Relaxed surfaces of Ra2Pa2O7 (Fd-3m)

Miller indices refer to the conventional cell with roughly a = 11.7 Å. A slab's termination, or an adsorbate's site, needn't be the most stable one. Unless it was free, the lattice is the bulk crystal's, which may come from another functional.

A (110) slab (42 O, 12 Pa and 12 Ra atoms), relaxed in r2SCAN with the first 22 atoms held:
66
Lattice="8.3039 0 0 0 11.7435 0 0 0 26.815" pbc="T T F"
Pa 0 0 12.112
Pa 4.152 0 12.112
O 2.076 0.739 12.112
O 6.228 3.675 12.112
O 2.076 4.404 12.112
Ra 0 5.872 12.112
Ra 4.152 5.872 12.112
O 6.228 7.34 12.112
O 2.076 8.068 12.112
O 6.228 11.004 12.112
O 4.667 1.468 13.673
O 7.789 1.468 13.673
O 0.515 10.276 13.673
O 3.637 10.276 13.673
Ra 2.076 2.936 14.188
Pa 6.228 2.936 14.188
Pa 2.076 8.808 14.188
Ra 6.228 8.808 14.188
O 4.667 4.404 14.703
O 7.789 4.404 14.703
O 0.515 7.34 14.703
O 3.637 7.34 14.703
O 2.076 5.474 7.689
O 6.228 6.269 7.689
O 2.076 1.442 7.833
O 6.228 10.301 7.833
Ra 0 0 7.917
Ra 4.152 0 7.917
Pa 0 5.872 8.111
Pa 4.152 5.872 8.111
O 6.228 2.153 8.276
O 2.076 9.591 8.276
O 4.528 4.433 9.453
O 7.928 4.433 9.453
O 0.376 7.31 9.453
O 3.776 7.31 9.453
Ra 2.076 2.796 10.039
Ra 6.228 8.948 10.039
Pa 6.228 2.837 10.097
Pa 2.076 8.906 10.097
O 4.584 1.455 10.526
O 7.871 1.455 10.526
O 0.433 10.289 10.526
O 3.719 10.289 10.526
O 6.228 2.137 16.144
O 2.076 9.606 16.144
O 2.076 5.063 16.283
Pa 0 5.872 16.302
Pa 4.152 5.872 16.302
O 6.228 6.68 16.283
O 2.076 1.604 16.437
O 6.228 10.139 16.437
Ra 0 0 16.566
Ra 4.152 0 16.566
O 4.646 4.458 17.805
O 7.81 4.458 17.805
O 0.494 7.285 17.805
O 3.658 7.285 17.805
Pa 6.228 2.954 18.245
Pa 2.076 8.789 18.245
Ra 2.076 3.063 18.418
Ra 6.228 8.68 18.418
O 4.668 1.797 18.672
O 7.788 1.797 18.672
O 0.516 9.946 18.672
O 3.636 9.946 18.672

A (110) slab (42 O, 12 Pa and 12 Ra atoms), relaxed in r2SCAN with the first 26 atoms held:
66
Lattice="8.3039 0 0 0 11.7435 0 0 0 28.3758" pbc="T T F"
Ra 2.076 2.936 12.112
Pa 6.228 2.936 12.112
Pa 2.076 8.808 12.112
Ra 6.228 8.808 12.112
O 4.667 1.468 12.627
O 7.789 1.468 12.627
O 0.515 10.276 12.627
O 3.637 10.276 12.627
Pa 0 0 14.188
Pa 4.152 0 14.188
O 2.076 0.739 14.188
O 6.228 3.675 14.188
O 2.076 4.404 14.188
Ra 0 5.872 14.188
Ra 4.152 5.872 14.188
O 6.228 7.34 14.188
O 2.076 8.068 14.188
O 6.228 11.004 14.188
O 4.667 1.468 15.749
O 7.789 1.468 15.749
O 0.515 10.276 15.749
O 3.637 10.276 15.749
Ra 2.076 2.936 16.264
Pa 6.228 2.936 16.264
Pa 2.076 8.808 16.264
Ra 6.228 8.808 16.264
Ra 6.228 6.78 7.329
O 6.228 1.104 7.513
Pa 6.228 2.909 8.153
O 4.847 4.423 8.322
O 7.609 4.423 8.322
O 0.099 7.184 8.556
O 4.053 7.184 8.556
O 2.076 1.147 10.039
O 6.228 2.031 10.126
Pa 0.041 5.904 10.07
Pa 4.111 5.904 10.07
O 6.228 6.528 10.127
Ra 0.116 11.6 10.085
Ra 4.036 11.6 10.085
O 2.076 5.191 10.219
O 2.076 9.784 10.337
O 4.652 4.328 11.594
O 7.804 4.328 11.594
O 0.383 7.409 11.675
O 3.769 7.409 11.675
O 0.383 7.409 16.701
O 3.769 7.409 16.701
O 4.652 4.328 16.782
O 7.804 4.328 16.782
O 2.076 9.784 18.039
O 2.076 5.191 18.157
O 6.228 6.528 18.249
O 2.076 1.147 18.337
O 6.228 2.031 18.25
Pa 0.041 5.904 18.306
Pa 4.111 5.904 18.306
Ra 0.116 11.6 18.29
Ra 4.036 11.6 18.29
O 0.099 7.184 19.82
O 4.053 7.184 19.82
O 4.847 4.423 20.054
O 7.609 4.423 20.054
Pa 6.228 2.909 20.223
O 6.228 1.104 20.863
Ra 6.228 6.78 21.047

A (111) slab (56 O, 16 Pa and 16 Ra atoms), relaxed in r2SCAN with the first 38 atoms held:
88
Lattice="8.3039 0 0 0 14.3827 0 0 0 29.4802" pbc="T T F"
Ra 2.076 1.199 12.618
Pa 6.228 1.199 12.618
Pa 0 4.794 12.618
Pa 4.152 4.794 12.618
Pa 2.076 8.39 12.618
Ra 6.228 8.39 12.618
Pa 0 11.986 12.618
Pa 4.152 11.986 12.618
O 2.076 4.191 13.045
O 0.515 6.894 13.045
O 3.637 6.894 13.045
O 6.228 11.382 13.045
O 4.667 14.085 13.045
O 7.789 14.085 13.045
O 6.228 1.793 14.74
O 4.667 4.497 14.74
O 7.789 4.497 14.74
O 2.076 8.985 14.74
O 0.515 11.688 14.74
O 3.637 11.688 14.74
O 2.076 1.199 15.161
O 6.228 8.39 15.161
Ra 0 0 16.008
Ra 4.152 0 16.008
Ra 2.076 3.596 16.008
Pa 6.228 3.596 16.008
Ra 0 7.191 16.008
Ra 4.152 7.191 16.008
Pa 2.076 10.787 16.008
Ra 6.228 10.787 16.008
O 2.076 5.993 16.856
O 6.228 13.184 16.856
O 4.667 2.695 17.276
O 7.789 2.695 17.276
O 6.228 5.398 17.276
O 0.515 9.886 17.276
O 3.637 9.886 17.276
O 2.076 12.589 17.276
O 2.046 4.39 8.218
O 6.175 3.507 8.261
O 2.073 10.599 8.281
O 6.281 11.494 8.279
O 4.717 14.063 8.298
Ra 4.136 2.281 9.043
Ra 4.246 9.756 9.126
Ra 2.249 13.038 9.127
Ra 8.28 2.526 9.197
Ra 8.239 9.787 9.207
Ra 6.185 5.782 9.252
Pa 6.169 13.18 9.316
Pa 2.075 5.92 9.362
O 6.222 8.223 9.821
O 1.925 1.056 9.885
O 0.416 5.125 10.438
O 2.077 7.694 10.38
O 6.272 0.687 10.521
O 3.71 5.132 10.452
O 4.59 12.214 10.531
O 7.859 12.291 10.521
O 4.642 2.723 12.146
O 7.814 2.741 12.134
O 6.226 5.403 12.138
O 0.522 9.832 12.131
O 3.625 9.824 12.131
O 2.087 12.574 12.152
O 0.404 0.227 18.432
O 3.651 0.214 18.904
O 2.036 3.033 18.907
O 7.854 7.354 18.863
O 6.116 10.315 18.862
O 4.771 7.58 19.131
Pa 0.149 2.179 19.407
Ra 2.104 5.967 19.445
Pa 6.347 5.956 19.376
Pa 8.302 9.646 19.433
Pa 4.138 9.695 19.385
Pa 1.937 13.396 19.413
Pa 4.252 2.398 19.458
Ra 6.192 13.195 19.459
O 6.469 1.635 19.711
O 4.753 4.692 19.676
O 2.199 8.974 19.74
O 0.455 11.886 19.742
O 7.826 4.517 19.801
O 3.637 11.676 19.82
O 1.263 0.661 20.634
O 7.591 9.196 21.105
O 3.946 2.281 21.267

A (331) slab (56 O, 16 Pa and 16 Ra atoms), relaxed in r2SCAN with the first 39 atoms held:
88
Lattice="8.3039 0 0 4.1519 18.0979 0 0 0 27.7043" pbc="T T F"
O 2.076 4.995 11.662
O 6.228 2.138 12.335
O 4.667 13.453 12.331
O 7.789 13.453 12.331
O 2.076 1.429 12.503
O 3.637 7.502 12.675
O 8.819 7.502 12.675
Ra 0 0 12.839
Ra 4.152 0 12.839
Pa 2.076 9.049 12.839
Ra 6.228 9.049 12.839
O 3.637 10.596 13.004
O 8.819 10.596 13.004
O 10.38 16.669 13.176
O 4.667 4.644 13.348
O 7.789 4.644 13.348
O 6.228 15.96 13.343
O 10.38 13.102 14.017
Ra 2.076 3.334 14.186
Pa 6.228 3.334 14.186
Pa 4.152 12.383 14.186
Pa 8.304 12.383 14.186
O 6.228 11.663 14.356
O 4.667 2.023 15.025
O 7.789 2.023 15.025
O 2.076 8.806 15.03
O 6.228 8.096 15.197
O 4.667 14.17 15.369
O 7.789 14.17 15.369
Ra 4.152 6.668 15.534
Ra 8.304 6.668 15.534
Pa 6.228 15.717 15.534
Ra 10.38 15.717 15.534
O 4.667 17.264 15.698
O 7.789 17.264 15.698
O 2.076 5.239 15.87
O 6.228 4.53 16.037
O 3.637 11.312 16.042
O 8.819 11.312 16.042
O 8.815 9.245 8.197
O 3.686 9.273 8.25
Ra 6.253 8.052 8.731
Pa 2.093 8.253 8.881
O 3.667 6.824 9.646
O 8.812 6.83 9.653
O 6.203 13.39 9.846
O 10.259 12.779 9.859
Ra 8.229 11.549 10.005
Ra 4.198 11.568 10.045
O 4.649 1.218 10.114
O 7.811 1.218 10.119
Ra 2.077 2.348 10.135
Pa 6.23 2.409 10.159
O 4.639 4.015 10.306
O 7.818 4.018 10.301
O 6.308 9.929 10.35
O 10.387 9.406 10.763
O 4.623 16.045 10.97
O 7.852 16.051 10.986
O 6.23 6.537 11.249
Ra 10.385 14.985 11.18
Pa 4.151 5.749 11.397
Pa 8.31 5.75 11.396
Pa 6.235 14.823 11.362
Pa 4.183 0.874 16.722
Pa 8.272 0.874 16.723
O 2.076 1.55 16.842
Pa 10.38 10.066 16.824
O 6.228 0.246 16.891
Ra 6.228 10.147 16.864
O 6.228 15.467 17.529
O 3.773 8.515 17.821
O 8.683 8.515 17.821
O 4.644 2.625 17.977
O 7.812 2.625 17.977
O 10.379 14.817 18.02
Ra 2.076 4.139 18.127
Pa 6.228 4.105 18.074
Ra 4.176 13.439 18.186
Ra 8.279 13.439 18.186
O 4.595 5.579 18.444
O 7.86 5.579 18.444
O 10.38 11.115 18.451
O 6.228 12.036 18.609
Pa 4.179 7.415 19.417
Pa 8.276 7.415 19.417
O 6.228 8.013 19.58
O 2.076 6.874 19.767

A (311) slab (42 O, 12 Pa and 12 Ra atoms), relaxed in r2SCAN with the first 22 atoms held:
66
Lattice="8.3039 0 0 -4.1519 13.7704 0 0 0 25.6637" pbc="T T F"
O 2.076 10.33 11.501
O -0.515 12.053 11.507
O 4.667 12.053 11.507
O 6.228 5.633 11.727
O 2.076 0.937 11.953
Pa 2.076 3.13 12.17
Ra 6.228 3.13 12.17
Pa 0 10.015 12.17
Pa 4.152 10.015 12.17
O 2.076 5.323 12.386
O 6.228 0.626 12.612
O 0.515 7.977 12.832
O 3.637 7.977 12.832
O -2.076 9.7 12.838
O 0.515 2.97 13.717
O 3.637 2.97 13.717
Ra 0 0 13.94
Ra 4.152 0 13.94
Ra -2.076 6.885 13.94
Pa 2.076 6.885 13.94
O 0.515 10.801 14.163
O 3.637 10.801 14.163
O 2.076 2.48 7.989
O 2.076 11.602 8.112
O -0.339 4.249 8.182
O 4.491 4.249 8.182
O -2.076 7.601 8.524
Ra 2.076 9.45 8.645
Pa 0.055 2.462 8.687
Pa 4.097 2.461 8.687
Pa -2.076 9.472 8.777
O -2.076 11.44 8.888
O 2.076 7.246 9.13
O 6.228 1.989 9.16
O 0.485 0.45 9.454
O 3.667 0.45 9.454
O -0.42 9.293 10.122
O 4.572 9.293 10.122
Ra -0.036 6.116 10.156
Ra 4.188 6.116 10.156
Ra 2.076 13.147 10.237
Pa -2.076 13.168 10.404
O 0.496 3.268 10.709
O 3.656 3.268 10.709
O 6.228 4.049 14.985
O 0.471 5.91 15.033
O 3.681 5.91 15.033
O 2.076 8.223 15.624
Pa 0.022 3.828 15.692
Pa 4.13 3.828 15.692
O -2.076 13.258 15.738
Pa 2.076 10.486 15.787
Ra -2.076 10.595 15.797
O 2.076 12.944 16.032
O 2.076 3.203 16.246
O -2.076 7.983 16.51
O 4.657 1.592 16.57
O 7.799 1.592 16.57
O 0.509 10.179 17.028
O 3.642 10.179 17.028
Pa 6.228 0.651 17.343
O -0.256 4.644 17.436
O 4.408 4.644 17.436
Ra 0.094 7.374 17.398
Ra 4.058 7.374 17.398
Ra 2.076 0.95 17.593
